Relaxed structures from a DFT study of the reaction BH* → B* + H* on Mo(110) precovered with 8.9 Cl per nm²

They can include metastable forms and reference structures, such as a clean host or a free molecule. Learned potentials proposed many of the starting structures, and made any amorphous part.

A slab (Cl10Mo64), relaxed in rev-vdW-DF2 with the first 32 atoms held:
74
Lattice="10.9074 0 0 -3.6358 10.2836 0 0 0 22.5" pbc="T T F"
Mo 0 0 6
Mo 2.727 0 6
Mo 5.454 0 6
Mo 8.181 0 6
Mo -0.909 2.571 6
Mo 1.818 2.571 6
Mo 4.545 2.571 6
Mo 7.272 2.571 6
Mo -1.818 5.142 6
Mo 0.909 5.142 6
Mo 3.636 5.142 6
Mo 6.363 5.142 6
Mo -2.727 7.713 6
Mo 0 7.713 6
Mo 2.727 7.713 6
Mo 5.454 7.713 6
Mo 0.909 1.285 8.226
Mo 3.636 1.285 8.226
Mo 6.363 1.285 8.226
Mo 9.089 1.285 8.226
Mo 0 3.856 8.226
Mo 2.727 3.856 8.226
Mo 5.454 3.856 8.226
Mo 8.181 3.856 8.226
Mo -0.909 6.427 8.226
Mo 1.818 6.427 8.226
Mo 4.545 6.427 8.226
Mo 7.272 6.427 8.226
Mo -1.818 8.998 8.226
Mo 0.909 8.998 8.226
Mo 3.636 8.998 8.226
Mo 6.363 8.998 8.226
Mo 4.559 2.56 10.409
Mo 7.276 2.567 10.424
Mo 9.983 2.592 10.449
Mo -1.816 5.146 10.351
Mo -0.008 7.708 10.425
Mo 1.822 10.276 10.354
Mo 8.176 0.007 10.51
Mo 1.806 2.58 10.486
Mo 0.91 5.133 10.508
Mo 3.652 5.146 10.491
Mo 6.366 5.116 10.459
Mo -2.712 7.713 10.483
Mo 2.728 7.707 10.51
Mo -3.631 10.271 10.511
Mo -0.904 10.268 10.46
Mo 5.436 7.734 10.556
Mo 6.183 1.16 12.537
Mo 8.408 3.984 12.534
Mo 1.025 9.115 12.535
Mo 3.571 1.29 12.602
Mo 0.808 1.35 12.591
Mo 2.842 3.783 12.608
Mo -0.932 6.233 12.55
Mo 7.254 6.43 12.638
Mo 1.833 6.514 12.64
Mo 9.051 1.284 12.684
Mo 5.509 3.817 12.653
Mo 4.575 6.375 12.674
Mo 6.391 9.002 12.665
Mo -1.7 8.954 12.765
Mo 0.161 3.775 12.864
Mo 3.712 8.977 12.957
Cl 7.334 2.535 14.277
Cl -0.009 7.713 14.359
Cl 2.121 0.595 14.559
Cl -1.336 4.764 14.645
Cl 5.83 5.343 14.618
Cl 7.694 8.01 14.585
Cl 2.083 10.099 14.631
Cl 3.273 7.131 14.666
Cl 5.305 10.024 14.684
Cl 1.791 3.988 14.798
